Relaxed point defects in Ba3Ge2Se2 (Amm2)

Each is one defect in a periodic cell, named by the atoms that it adds and removes. Nearby atoms may have rearranged, and its site needn't be the most stable one. Unless it was free, the lattice is the bulk crystal's, which may come from another functional.

One Se vacancy (Ba36Ge24Se23, net moment 2 μB), relaxed in r2SCAN+rVV10:
83
Lattice="0 0 15.7577 -9.7568 9.918 -23.6366 -9.7568 -9.918 23.6366" pbc="T T T"
Ge -9.46 7.918 -14.822
Ba -12.116 6.619 -13.113
Ba -7.145 6.366 -13.048
Se -9.638 6.614 -11.017
Ba -11.955 6.624 -8.592
Ba -7.458 6.577 -8.531
Ge -9.697 8.642 -7.089
Ge -9.754 4.575 -7.028
Se -12.649 6.601 -5.377
Se -6.793 6.605 -5.364
Ba -12.228 3.32 -5.226
Ba -7.262 3.298 -5.236
Ba -9.704 6.618 -4.105
Se -9.744 3.32 -3.133
Se -4.814 3.295 -2.788
Se -14.591 3.3 -2.723
Ge -10.8 6.747 -0.854
Ge -8.187 6.596 -0.837
Ba -7.444 3.244 -0.73
Ba -11.917 3.4 -0.665
Ge -9.762 1.273 0.79
Ge -9.602 5.361 0.853
Ba -16.94 0 2.528
Ba -2.483 0 2.549
Se -6.804 3.233 2.518
Se -12.633 3.361 2.485
Ba -12.254 0 2.579
Ba -7.279 0 2.619
Ba -9.751 3.255 3.806
Se -0.012 0 4.627
Se -9.765 0 4.721
Ba -14.58 3.329 4.901
Ba -4.826 3.258 4.915
Se -14.596 0 5.076
Se -4.827 0 5.142
Ba -17.329 0 6.842
Ge -11.09 3.314 7.004
Ge -8.462 3.277 7.004
Ba -12.007 0 7.169
Ba -7.512 0 7.181
Ba -2.167 0 7.192
Ge -9.786 -2.021 8.735
Ge -9.786 2.021 8.735
Se -13.096 0 10.368
Se -6.873 0 10.398
Se -2.802 0 10.39
Ba -12.228 -3.32 10.532
Ba -7.262 -3.298 10.522
Ba -9.847 0 11.619
Ba -19.466 0 11.704
Se -9.744 -3.32 12.625
Ba -4.847 0 12.759
Se -14.591 -3.3 13.035
Se -4.814 -3.295 12.97
Ba -14.309 0 13.25
Ge -18.087 0 14.848
Ge -8.473 0 14.797
Ge -1.251 0 14.819
Ge -11.147 0 14.862
Ba -7.444 -3.244 15.028
Ba -11.917 -3.4 15.093
Ge -9.762 -1.273 16.548
Ge -9.602 -5.361 16.611
Se -12.633 -3.361 18.243
Se -6.804 -3.233 18.276
Ba -12.116 -6.619 18.402
Ba -7.145 -6.366 18.468
Ba -9.751 -3.255 19.564
Se -9.638 -6.614 20.498
Ba -14.58 -3.329 20.659
Ba -4.826 -3.258 20.673
Ge -11.09 -3.314 22.761
Ge -8.462 -3.277 22.762
Ba -11.955 -6.624 22.924
Ba -7.458 -6.577 22.984
Ge -9.697 -8.642 24.427
Ge -9.754 -4.575 24.488
Se -12.649 -6.601 26.138
Se -6.793 -6.605 26.151
Ba -9.704 -6.618 27.41
Ge -10.8 -6.747 30.662
Ge -8.187 -6.596 30.679
Ge -9.46 -7.918 32.451
